Relaxed crystal structures

BiBr3 (C2/m), relaxed in vdW-DF-cx:
{"group": "C2/m", "cell": {"a": 7.143, "b": 12.372, "c": 6.914, "beta": 109.75}, "sites": [["Bi", "4g", 0, 0.1665, 0], ["Br", "4i", 0.24, 0, 0.2586], ["Br", "8j", 0.2467, 0.1706, 0.7458]]}

BiBr (C2/m), relaxed in vdW-DF-cx:
{"group": "C2/m", "cell": {"a": 13.257, "b": 4.24, "c": 10.472, "beta": 112.78}, "sites": [["Bi", "4i", 0.3267, 0, -0.0106], ["Bi", "4i", 0.457, 0, 0.3013], ["Br", "4i", 0.8373, 0, 0.376], ["Br", "4i", 0.0755, 0, 0.2254]]}

Cs2BiInBr6 (Fm-3m), relaxed in vdW-DF-cx:
{"group": "Fm-3m", "cell": {"a": 11.704}, "sites": [["Cs", "8c", 0.25, 0.25, 0.25], ["Bi", "4a", 0, 0, 0], ["In", "4b", 0.5, 0.5, 0.5], ["Br", "24e", 0.2442, 0, 0]]}

BiSbBr2 (C2/m), relaxed in vdW-DF-cx:
{"group": "C2/m", "cell": {"a": 13.296, "b": 4.158, "c": 10.456, "beta": 113.66}, "sites": [["Sb", "4i", 0.3219, 0, -0.0072], ["Bi", "4i", 0.4559, 0, 0.2992], ["Br", "4i", 0.8364, 0, 0.3777], ["Br", "4i", 0.0714, 0, 0.2191]]}

BiBr (C2/m), relaxed in vdW-DF-cx:
{"group": "C2/m", "cell": {"a": 13.662, "b": 4.219, "c": 10.098, "beta": 109.51}, "sites": [["Bi", "4i", 0.1688, 0, -0.0125], ["Bi", "4i", 0.2136, 0, 0.3045], ["Br", "4i", 0.8704, 0, 0.376], ["Br", "4i", 0.5568, 0, 0.2455]]}

Bi2CuBr3 (C2/m), relaxed in vdW-DF-cx:
{"group": "C2/m", "cell": {"a": 13.265, "b": 4.144, "c": 13.522, "beta": 101.82}, "sites": [["Bi", "4i", 0.3303, 0, -0.004], ["Bi", "4i", 0.4119, 0, 0.2235], ["Cu", "4i", 0.7169, 0, 0.4457], ["Br", "4i", 0.7727, 0, 0.2746], ["Br", "4i", 0.039, 0, 0.1595], ["Br", "4i", 0.1137, 0, 0.4372]]}

CuBr (F-43m), relaxed in vdW-DF-cx:
{"group": "F-43m", "cell": {"a": 5.627}, "sites": [["Cu", "4a", 0, 0, 0], ["Br", "4c", 0.25, 0.25, 0.25]]}

BiSnBr2 (P-3m1), relaxed in vdW-DF-cx:
{"group": "P-3m1", "cell": {"a": 4.34, "c": 16.9}, "sites": [["Bi", "2d", "1/3", "2/3", 0.05], ["Br", "2c", 0, 0, 0.215], ["Sn", "2d", "1/3", "2/3", 0.3136], ["Br", "2d", "2/3", "1/3", 0.4107]]}

Bi2Sn3Br6 (R-3m), relaxed in vdW-DF-cx:
{"group": "R-3m", "cell": {"a": 4.313, "c": 70.162}, "sites": [["Sn", "3a", 0, 0, 0], ["Sn", "6c", 0, 0, 0.0901], ["Bi", "6c", 0, 0, 0.8211], ["Br", "6c", 0, 0, 0.3571], ["Br", "6c", 0, 0, 0.7331], ["Br", "6c", 0, 0, 0.4475]]}

Bi5Br7 (Cm), relaxed in vdW-DF-cx:
{"group": "Cm", "cell": {"a": 13.238, "b": 4.203, "c": 16.975, "beta": 118.18}, "sites": [["Bi", "2a", 0.0758, 0, 0.9932], ["Bi", "2a", 0.4229, 0, 0.0063], ["Bi", "2a", 0.2318, 0, 0.1944], ["Bi", "2a", 0.2683, 0, 0.805], ["Bi", "2a", 0.3491, 0, 0.4529], ["Br", "2a", 0.6197, 0, 0.2468], ["Br", "2a", 0.8834, 0, 0.76], ["Br", "2a", 0.8456, 0, 0.147], ["Br", "2a", 0.657, 0, 0.8575], ["Br", "2a", 0.959, 0, 0.4006], ["Br", "2a", 0.7393, 0, 0.5019], ["Br", "2a", 0.5222, 0, 0.6144]]}

Ca3Bi2Br6 (R-3m), relaxed in vdW-DF-cx:
{"group": "R-3m", "cell": {"a": 4.237, "c": 71.892}, "sites": [["Ca", "3a", 0, 0, 0], ["Ca", "6c", 0, 0, 0.0879], ["Bi", "6c", 0, 0, 0.8212], ["Br", "6c", 0, 0, 0.3549], ["Br", "6c", 0, 0, 0.733], ["Br", "6c", 0, 0, 0.4429]]}
